Relaxed crystal structures

Cd3TeS2 (Cc), relaxed in r2SCAN+rVV10:
{"group": "Cc", "cell": {"a": 7.423, "b": 12.885, "c": 7.412, "beta": 109.32}, "sites": [["Cd", "4a", 0, 0.0811, 0], ["Cd", "4a", 0.0347, 0.2357, 0.5035], ["Cd", "4a", 0.04, 0.4003, 0.0309], ["Te", "4a", 0.3998, 0.0861, 0.1335], ["S", "4a", 0.398, 0.2571, 0.6378], ["S", "4a", 0.4002, 0.4173, 0.1359]]}

Cd3TeSe2 (Cc), relaxed in r2SCAN+rVV10:
{"group": "Cc", "cell": {"a": 7.639, "b": 13.235, "c": 7.634, "beta": 109.44}, "sites": [["Cd", "4a", 0, 0.0825, 0], ["Cd", "4a", 0.0201, 0.2413, 0.5023], ["Cd", "4a", 0.0239, 0.4072, 0.0195], ["Te", "4a", 0.3897, 0.0854, 0.1311], ["Se", "4a", 0.3885, 0.2541, 0.6331], ["Se", "4a", 0.3901, 0.4174, 0.1317]]}
